Relaxed structures: amorphous In46Sn42Si12 oxide

A learned potential made each cell by melting and quenching, and DFT then relaxed it at 0 K.

A cell of the glass, with its volume free (In16O62Si4Sn15), relaxed in r2SCAN+rVV10:
97
Lattice="10.7792 0 0 0 10.7792 0 0 0 10.7792" pbc="T T T"
O 9.505 0.793 0.106
O 6.955 4.726 0.069
O 3.955 2.984 0.197
In 0.435 4.089 0.376
Sn 2.378 6.766 0.447
Sn 9.186 7.45 0.495
O 6.909 7.232 0.709
O 1.356 2.188 0.824
In 7.971 2.101 1.121
O 3.003 8.578 1.071
In 4.654 9.868 1.082
O 0.414 6.989 1.18
Sn 0 0.954 1.641
O 0.948 10.041 1.57
O 9.037 8.984 1.704
Sn 7.031 5.526 2.038
In 4.144 2.4 2.076
O 5.134 4.81 2.136
O 8.939 6.179 2.083
O 6.37 10.216 2.231
O 2.723 6.033 2.311
O 3.629 0.403 2.466
O 7.662 3.679 2.521
O 0.462 4.359 2.576
O 9.11 1.275 2.744
Sn 0.018 6.237 2.999
Si 3.863 5.205 3.094
O 5.776 1.829 3.209
Sn 7.723 9.029 3.15
In 2.191 9.503 3.205
O 3.24 3.695 3.422
O 6.728 7.217 3.383
O 4.249 8.984 3.495
O 0.849 1.27 3.564
O 0.979 7.87 3.733
Sn 5.17 0.039 3.937
In 1.374 3.25 4.208
In 7.053 2.933 4.388
O 4.41 5.869 4.442
O 9.303 9.724 4.366
Sn 9.889 1.101 4.677
Sn 5.189 7.677 4.769
O 6.515 9.497 4.843
O 10.028 6.405 4.883
O 10.304 3.063 5.091
O 1.232 9.978 5.207
O 7.94 1.246 5.259
O 7.765 4.612 5.274
Sn 10.567 8.376 5.291
O 4.129 0.699 5.47
O 5.442 3.353 5.829
O 3.534 8.098 5.818
O 2.323 3.513 6.156
In 9.584 4.637 6.255
O 6.242 6.986 6.33
Sn 3.971 2.332 6.641
O 10.253 0.541 6.668
In 6.333 4.967 6.713
In 8.03 10.527 6.676
O 9.076 8.556 6.764
O 1.025 8.118 6.968
Si 2.706 7.793 7.135
Sn 1.391 10.555 7.125
O 0.354 5.5 7.386
O 2.739 1.129 7.704
O 8.273 5.813 7.726
O 6.547 9.464 7.697
O 2.982 6.355 7.777
Sn 7.503 7.708 7.803
O 9.274 3.403 7.988
Sn 1.993 4.567 8.002
O 2.956 9.207 8.006
O 5.353 1.322 8.066
O 7.965 1.086 8.351
O 3.8 3.665 8.371
In 10.604 7.145 8.534
In 4.73 10.151 8.513
O 6.608 3.56 8.555
Si 6.659 1.891 8.875
O 6.184 6.669 8.95
O 0.676 0.002 9.001
In 9.991 1.665 8.973
O 1.004 3.016 9.002
Sn 8.396 4.535 9.388
O 8.912 8.162 9.379
O 1.393 7.807 9.726
In 2.621 1.948 9.773
In 5.029 4.405 10.023
O 9.809 5.81 10.116
O 3.549 0.09 10.242
O 1.979 5.099 10.183
O 5.381 8.884 10.162
Si 5.723 7.311 10.355
In 1.728 9.693 10.446
O 6.501 1.738 10.481
O 9.318 3.308 10.732
O 4.414 6.382 10.701

A cell of the glass, with its volume free (In16O62Si4Sn15), relaxed in r2SCAN+rVV10:
97
Lattice="10.6946 0 0 0 10.6946 0 0 0 10.6946" pbc="T T T"
O 4.352 5.362 0.081
O 4.016 2.567 0.299
Sn 8.264 6.682 0.333
In 9.619 0.663 0.38
Si 8.285 3.599 0.603
O 5.722 0.326 0.836
O 10.221 6.822 0.851
O 2.255 6.837 1.118
O 6.877 3.02 1.221
O 8.079 8.6 1.167
O 10.644 9.635 1.356
O 1.628 4.121 1.46
O 5.373 8.446 1.48
O 3.029 0.608 1.738
O 0.303 1.548 1.732
In 4.292 6.578 1.724
O 9.244 4.085 1.826
O 6.977 6.055 1.787
In 3.177 2.841 2.123
O 8.456 0.379 2.37
In 6.507 1.392 2.452
In 0.677 6.622 2.603
Sn 1.381 10.621 2.576
Sn 0.237 3.327 2.695
Sn 9.106 9.128 2.783
O 3.984 4.876 2.96
O 1.443 8.558 3.126
Si 5.461 8.798 3.092
O 9.46 7.287 3.426
O 5.638 10.367 3.466
O 4.732 2.521 3.64
In 7.786 5.968 3.638
O 4.115 8.024 3.578
O 1.881 2.471 3.715
O 0.514 5.039 3.925
O 6.697 8.008 3.888
O 0.181 0.196 4.168
Si 4.703 4.122 4.188
O 7.258 2.095 4.324
O 2.731 10.536 4.387
In 8.959 1.04 4.501
O 10.125 2.754 4.523
O 6.206 4.662 4.46
O 8.621 9.681 4.731
Sn 2.545 8.579 4.812
In 4.608 0.748 5.015
O 8.532 4.841 5.242
Sn 1.289 1.527 5.399
O 4.007 4.235 5.661
Sn 10.444 4.52 5.754
O 0.817 8.223 5.82
Sn 7.044 8.746 5.798
Sn 7.168 3.411 5.922
O 3.098 6.924 5.889
O 5.309 9.738 6.071
O 3.105 1.558 6.263
O 5.698 1.99 6.442
O 8.543 7.502 6.375
O 0.8 3.061 6.689
In 9.871 9.201 6.7
O 0.4 0.347 6.809
O 5.912 7.273 6.895
O 8.429 2.142 6.994
Sn 4.473 5.708 6.998
O 0.572 5.872 7.074
O 2.749 9.358 7.23
O 7.891 9.952 7.211
O 6.347 4.718 7.346
Sn 1.799 7.467 7.488
Sn 4.141 2.503 7.681
O 9.389 4.563 7.705
In 7.698 6.288 7.872
In 4.653 8.758 7.853
In 7.162 0.912 8.234
In 10.142 2.617 8.387
O 3.681 4.3 8.352
O 3.652 6.987 8.399
O 0.412 8.837 8.523
Sn 1.571 10.574 8.454
Si 10.559 5.521 8.61
O 3.09 1.206 8.854
O 5.733 2.243 8.997
O 9.36 6.562 9.139
O 1.219 6.517 9.267
O 5.267 10.046 9.286
O 0.208 0.976 9.417
O 0.506 4.218 9.415
O 6.937 7.557 9.708
O 8.025 10.619 9.908
O 2.429 9.723 10.169
O 8.933 2.522 10.285
In 5.602 3.825 10.343
O 7.699 4.78 10.29
In 2.325 4.99 10.321
Sn 3.924 0.522 10.601
In 0.957 8.168 10.64
Sn 6.637 9.374 10.668

A cell of the glass, with its volume free (In16O62Si5Sn14), relaxed in r2SCAN+rVV10:
97
Lattice="10.9583 0 0 0 10.9583 0 0 0 10.9583" pbc="T T T"
O 2.544 0.483 0.105
In 2.95 2.49 0.087
O 10.291 7.722 0.071
O 6.955 0.748 0.422
In 7.392 7.222 0.691
O 0.167 1.808 0.843
In 6.976 2.831 0.812
Sn 0.881 10.895 0.986
Si 9.8 2.686 1.148
O 10.026 10.052 1.113
In 5.683 10.192 1.051
O 2.708 3.934 1.431
Si 2.908 8.157 1.359
O 1.401 8.819 1.448
O 6.979 5.357 1.597
Sn 1.122 4.976 1.752
O 3.824 9.406 1.788
O 10.332 4.068 1.862
O 6.356 8.5 1.924
O 8.581 2.349 2.211
Sn 10.458 8.384 2.212
O 5.202 0.617 2.525
O 0.088 6.497 2.492
O 3.037 6.949 2.485
O 5.728 3.151 2.593
O 8.685 7.53 2.728
O 1.688 0.295 2.837
Sn 6.194 5.077 3.361
Si 5.5 1.841 3.538
In 3.616 10.589 3.508
In 9.394 5.662 3.661
O 1.8 5.125 3.771
Si 3.09 6.125 3.891
In 6.794 8.466 3.92
O 9.885 0.887 3.987
O 0.004 9.189 4.042
O 4.331 5.084 4.104
O 7.817 4.285 4.215
O 4.136 1.795 4.41
Sn 8.829 2.485 4.4
O 6.819 1.607 4.485
Sn 0.643 0.169 4.577
O 6.417 6.592 4.622
O 5.047 9.491 4.645
O 10.219 3.97 4.681
O 3.1 7.003 5.27
O 1.324 1.905 5.402
In 1.184 3.965 5.388
O 2.646 10.587 5.392
O 9.912 6.729 5.497
O 7.922 9.254 5.459
In 9.912 8.812 5.865
Sn 3.151 1.731 6.191
In 3.81 8.878 6.191
O 8.665 1.962 6.438
O 3.079 3.812 6.38
In 6.847 0.934 6.493
In 4.38 5.623 6.508
O 0.074 10.487 6.458
O 4.886 1.639 7.145
O 0.514 4.778 7.127
Sn 9.707 5.706 7.179
O 5.243 7.595 7.236
In 7.23 8.405 7.28
O 7.855 6.468 7.528
O 5.752 4.522 7.642
O 6.375 10.256 7.632
O 2.357 0.929 7.934
O 9.311 8.744 7.937
Sn 0.409 0.475 8.156
O 8.712 4.273 8.219
O 3.194 9.101 8.175
O 3.282 6.244 8.269
O 0.006 2.357 8.479
O 7.006 1.901 8.565
Sn 8.986 2.352 8.6
Sn 5.1 2.944 8.73
O 10.695 6.542 8.727
In 1.741 5.004 8.767
O 9.203 0.303 8.994
Sn 7.103 5.333 9.023
Sn 4.337 7.714 9.21
O 3.146 3.565 9.289
In 3.555 10.826 9.289
In 6.989 10.887 9.509
O 0.589 10.19 9.746
O 6.051 6.826 9.9
Sn 9.697 9.357 9.862
O 5.098 9.597 10.045
O 4.648 1.537 10.083
O 6.181 3.935 10.188
Si 10.254 6.287 10.256
O 8.667 5.888 10.411
O 7.818 9.03 10.373
O 8.939 2.87 10.704
O 0.583 5.322 10.705
O 3.21 7.524 10.882

A cell of the glass, with its volume free (In16O62Si4Sn15), relaxed in r2SCAN+rVV10:
97
Lattice="10.8045 0 0 0 10.8045 0 0 0 10.8045" pbc="T T T"
O 1.766 1.267 0.128
O 7.423 1.94 0.114
O 4.356 5.588 0.097
O 0.201 3.595 0.185
Sn 9.421 5.041 0.179
O 2.851 8.115 0.346
O 4.433 10.233 0.493
Sn 3.685 1.122 1.127
In 7.481 7.724 1.093
O 8.726 9.321 1.115
O 0.891 9.841 1.284
Sn 3.836 4.159 1.369
O 9.813 1.121 1.616
Sn 0.666 2.286 1.624
O 8.624 3.964 1.649
O 2.135 5.265 1.598
Sn 6.998 2.782 1.921
O 9.532 6.476 1.872
O 2.66 2.671 2.118
O 5.695 4.374 2.101
In 10.551 8.361 2.068
O 5.376 1.645 2.213
In 3.424 8.933 2.335
O 3.222 0.141 2.839
O 4.173 6.872 2.758
O 6.861 7.416 3.031
O 1.624 7.989 3.088
O 0.077 3.1 3.332
In 9.391 4.874 3.419
Sn 2.391 6.181 3.383
In 9.03 0.51 3.471
O 7.862 2.252 3.638
Sn 5.674 5.835 3.603
O 7.125 10.494 3.573
O 9.909 9.428 3.795
In 4.991 0.544 4.027
O 3.702 4.685 4.047
O 7.371 4.906 4.081
O 0.512 5.634 4.113
O 4.846 9.198 4.13
Sn 6.753 8.812 4.534
O 5.2 2.83 4.894
O 10.316 0.938 5.231
O 2.397 2.661 5.225
Sn 0.411 2.769 5.314
Si 3.777 3.532 5.254
In 7.27 3.24 5.394
O 9.501 3.899 5.392
Sn 0.279 9.568 5.383
O 2.383 6.667 5.488
O 5.466 6.31 5.59
Si 0.767 6.351 5.577
O 7.832 7.39 5.666
O 2.078 10.134 5.653
O 10.686 7.635 5.771
O 4.83 0.61 6.112
O 7.252 9.815 6.274
Si 6.83 6.348 6.47
O 0.708 5.188 6.714
O 3.888 4.177 6.777
O 7.468 4.878 6.815
O 7.706 1.935 7.088
O 10.064 9.776 7.084
In 3.149 0.001 7.223
O 10.747 2.666 7.374
In 9.549 4.772 7.364
In 2.897 5.962 7.414
Sn 6.265 0.263 7.499
In 9.528 0.893 7.471
In 8.41 8.571 7.576
O 6.749 7.098 7.936
O 9.547 6.833 8.148
O 2.657 1.829 8.213
O 4.878 9.794 8.179
O 1.508 7.177 8.5
O 5.539 1.781 8.607
Sn 4.064 3.173 8.702
O 4.11 7.029 8.737
O 7.894 10.518 8.761
O 5.719 4.387 8.888
O 2.426 9.854 8.983
In 7.219 2.957 9.064
O 2.446 4.449 9.1
Si 0.007 7.311 9.061
In 1 2.691 9.231
O 9.01 4.01 9.228
O 10.407 0.829 9.485
Sn 5.822 6.252 9.617
O 10.439 8.769 9.643
Sn 4.141 8.92 9.803
Sn 0.954 10.221 10.206
O 0.103 6.224 10.307
In 2.363 6.231 10.449
O 5.893 8.053 10.537
O 4.191 2.749 10.744
O 7.626 6.025 10.652
In 8.676 0.23 10.753

A cell of the glass, with its volume free (In16O62Si4Sn15), relaxed in r2SCAN+rVV10:
97
Lattice="10.6946 0 0 0 10.6946 0 0 0 10.6946" pbc="T T T"
O 5.444 10.333 0.089
O 2.463 10.228 0.182
O 3.151 2.299 0.273
O 0.294 1.657 0.394
In 5.519 6.697 0.38
In 1.39 8.518 0.893
O 8.18 9.16 0.903
Si 8.946 7.694 1.026
In 9.426 0.167 1.133
O 6.442 3.265 1.108
In 3.005 4.22 1.195
Sn 2.052 1 1.476
In 10.162 3.225 1.735
O 10.437 7.448 1.665
Si 5.294 10.258 1.731
O 5.297 8.572 2.146
O 0.513 10.268 2.073
O 5.473 5.619 2.154
O 8.08 6.978 2.247
O 4.074 0.463 2.289
O 1.521 3.117 2.322
Si 5.8 4 2.399
O 9.027 1.708 2.503
O 6.61 0.073 2.573
O 4.355 3.299 2.709
O 2.585 5.622 2.712
O 2.407 8.529 2.849
O 10.373 4.928 2.893
In 3.897 7.157 3.218
O 1.977 0.948 3.54
O 6.783 3.755 3.667
Sn 9.593 6.646 3.697
In 6.952 8.917 3.666
Sn 1.413 4.465 3.913
Sn 1.207 9.754 3.869
In 7.58 1.597 3.953
O 10.287 8.51 4.118
In 3.795 1.809 4.163
O 4.893 6.293 4.819
O 7.973 7.538 4.827
O 7.964 10.39 4.842
O 0.766 6.211 4.87
O 8.83 5.2 5.073
In 6.798 5.468 5.09
O 5.319 9.006 5.124
O 2.871 3.587 5.153
O 5.679 1.465 5.363
O 0.361 3.562 5.525
O 0.474 10.435 5.573
O 3.286 0.287 5.752
O 8.43 2.417 5.763
O 2.673 7.763 5.784
In 9.257 9.201 5.871
Si 1.326 6.953 6.212
Sn 4.638 7.504 6.408
Sn 5.127 10.502 6.492
O 6.215 4.008 6.556
Sn 9.377 4.045 6.598
O 0.131 7.913 6.814
Sn 1.826 3.683 6.931
Sn 1.746 0.128 7.045
Sn 6.88 2.202 7.03
O 6.446 6.589 7.033
O 1.617 5.74 7.302
O 6.797 0.289 7.627
O 4.904 8.953 7.74
O 9.161 5.686 7.866
O 10.511 0.128 7.981
O 1.909 1.886 7.962
O 4.042 6.492 8.046
O 0.092 3.647 8.131
O 3.438 3.882 8.124
O 8.634 8.74 8.105
In 5.33 4.861 8.212
O 2.038 9.269 8.237
O 4.112 0.506 8.292
O 8.334 2.947 8.266
Sn 7.721 6.91 8.575
Sn 0.03 8.85 8.665
O 5.756 2.707 8.95
In 10.188 1.832 9.143
Sn 3.738 2.191 9.135
Sn 2.643 6.157 9.394
In 3.842 9.432 9.527
O 6.848 5.245 9.627
In 10.339 5.348 9.623
O 0.879 7.19 9.566
In 7.232 10.003 9.593
O 6.428 7.976 9.731
Sn 7.418 3.228 10.123
O 8.253 1.139 10.198
O 8.928 6.883 10.292
O 1.529 4.79 10.374
O 4.208 5.127 10.367
O 10.433 9.459 10.471
O 9.261 3.85 10.669
O 3.404 7.635 10.663
